Relaxed structures from a DFT study of a vacancy of B next to interstitial H in BN (P63/mmc); at the measured lattice

They can include metastable forms, forms that only their symmetry keeps from distorting, and reference structures, such as a clean host or a free molecule. Many lattices were held, and may come from another functional. Learned potentials proposed many of the starting structures, and made any amorphous part.

A supercell with the defect (83 B, 1 H and 84 N atoms, net moment 2 μB), relaxed in HSE06:
168
Lattice="-8.764 6.5056 -6.661 -8.764 6.5056 6.661 8.764 6.5056 -6.661" pbc="T T T"
N 0.177 11.475 -11.669
H -1.703 12.042 -11.663
B -6.261 9.389 -8.327
B -3.757 9.389 -8.332
B -1.254 9.389 -8.335
B 1.25 9.389 -8.333
B 3.754 9.388 -8.328
N -5.009 10.111 -8.33
N -2.505 10.111 -8.335
N -0.002 10.111 -8.336
N 2.502 10.111 -8.331
B -5.009 11.557 -8.332
B -2.505 11.557 -8.341
B -0.002 11.558 -8.341
N -6.261 12.28 -8.328
N -3.758 12.28 -8.335
N -1.253 12.28 -8.34
B -6.262 13.726 -8.328
B -3.757 13.725 -8.334
B -1.254 13.725 -8.341
N -5.01 14.448 -8.329
N -2.506 14.448 -8.335
B -5.01 15.894 -8.328
N -6.262 16.617 -8.324
N 6.182 5.027 -4.994
N -6.227 5.065 -4.996
N -3.743 5.069 -4.996
N -1.25 5.069 -4.995
N 1.243 5.068 -4.994
N 3.733 5.064 -4.993
B -7.467 5.816 -4.996
B -4.985 5.796 -4.995
B -2.496 5.794 -4.995
B -0.003 5.793 -4.994
B 2.49 5.791 -4.994
B 4.981 5.786 -4.994
N -4.995 7.242 -4.994
N -2.498 7.239 -4.995
N -0.002 7.238 -4.995
N 2.494 7.238 -4.994
N 4.989 7.237 -4.995
N -7.489 7.251 -4.992
N -10.017 7.441 -4.999
B -8.722 7.987 -4.994
B -6.24 7.972 -4.993
B -3.746 7.964 -4.994
B -1.25 7.963 -4.995
B 1.247 7.962 -4.994
B 3.742 7.963 -4.995
B 6.215 7.983 -4.996
N -8.753 9.436 -4.994
N -6.249 9.415 -4.994
N -3.749 9.409 -4.995
N -1.251 9.407 -4.995
N 1.248 9.407 -4.995
N 3.747 9.41 -4.995
B -10.018 10.143 -4.995
B -7.497 10.145 -4.994
B -4.997 10.133 -4.994
B -2.499 10.131 -4.995
B -0.001 10.13 -4.995
B 2.497 10.13 -4.995
N -10.017 11.584 -4.994
N -7.505 11.584 -4.995
N -5 11.576 -4.995
N -2.5 11.575 -4.995
N -0.002 11.575 -4.995
B -8.762 12.3 -4.995
B -6.25 12.298 -4.995
B -3.749 12.298 -4.995
B -1.251 12.298 -4.995
N -8.763 13.742 -4.995
N -6.249 13.739 -4.996
N -3.75 13.743 -4.995
N -1.252 13.743 -4.995
B -10.021 14.459 -4.993
B -7.503 14.451 -4.996
B -4.999 14.464 -4.996
B -2.5 14.466 -4.995
N -10.027 15.9 -4.993
N -7.492 15.891 -4.997
N -4.996 15.908 -4.996
B -8.766 16.588 -4.997
B -6.245 16.628 -4.997
B -2.506 2.882 -1.663
B -0.001 2.882 -1.663
N -3.758 3.605 -1.666
N -1.253 3.605 -1.663
N 1.251 3.605 -1.664
B -6.262 5.052 -1.671
B -3.758 5.051 -1.666
B -1.254 5.051 -1.665
B 1.251 5.051 -1.666
N -7.513 5.774 -1.675
N -5.009 5.774 -1.668
N -2.506 5.774 -1.665
N -0.002 5.774 -1.665
B -7.514 7.22 -1.672
B -5.009 7.22 -1.666
B -2.505 7.22 -1.664
B -0.002 7.22 -1.664
N -8.765 7.943 -1.674
N -6.261 7.943 -1.668
N -3.757 7.943 -1.664
N -1.253 7.942 -1.663
N 1.25 7.943 -1.664
B -11.27 9.388 -1.67
B -8.765 9.388 -1.67
B -6.261 9.389 -1.666
B -3.757 9.389 -1.662
B -1.254 9.389 -1.66
B 1.25 9.389 -1.662
N -12.522 10.111 -1.667
N -10.017 10.111 -1.669
N -7.513 10.111 -1.667
N -5.009 10.111 -1.663
N -2.505 10.111 -1.659
N -0.002 10.111 -1.659
B -15.026 11.557 -1.663
B -12.522 11.557 -1.666
B -10.018 11.557 -1.668
B -7.513 11.557 -1.666
B -5.009 11.557 -1.662
B -2.505 11.557 -1.654
B -0.002 11.558 -1.655
N -13.773 12.28 -1.664
N -11.27 12.279 -1.667
N -8.765 12.279 -1.667
N -6.261 12.28 -1.665
N -3.757 12.28 -1.66
N -1.253 12.28 -1.656
B -13.773 13.726 -1.666
B -11.269 13.726 -1.668
B -8.766 13.726 -1.668
B -6.262 13.726 -1.666
B -3.757 13.725 -1.661
B -1.254 13.725 -1.655
N -15.025 14.448 -1.664
N -12.521 14.448 -1.668
N -10.017 14.448 -1.67
N -7.514 14.448 -1.669
N -5.01 14.448 -1.665
N -2.506 14.448 -1.659
N -2.517 2.929 1.666
B -3.772 3.637 1.666
N -6.266 5.069 1.666
N -3.764 5.077 1.666
B -7.516 5.792 1.666
B -5.018 5.794 1.666
B -2.509 5.795 1.667
N -7.517 7.236 1.666
N -5.018 7.236 1.667
N -2.51 7.236 1.667
B -8.766 7.96 1.666
B -6.268 7.959 1.667
B -3.767 7.954 1.667
N -11.264 9.405 1.666
N -8.767 9.405 1.666
N -6.271 9.403 1.667
N -3.774 9.393 1.668
B -12.511 10.128 1.666
B -10.015 10.129 1.666
B -7.519 10.128 1.667
B -5.022 10.124 1.667
B -2.524 10.113 1.668
N -7.513 5.774 5.001
B -7.514 7.22 4.999
N -8.765 7.943 5.002
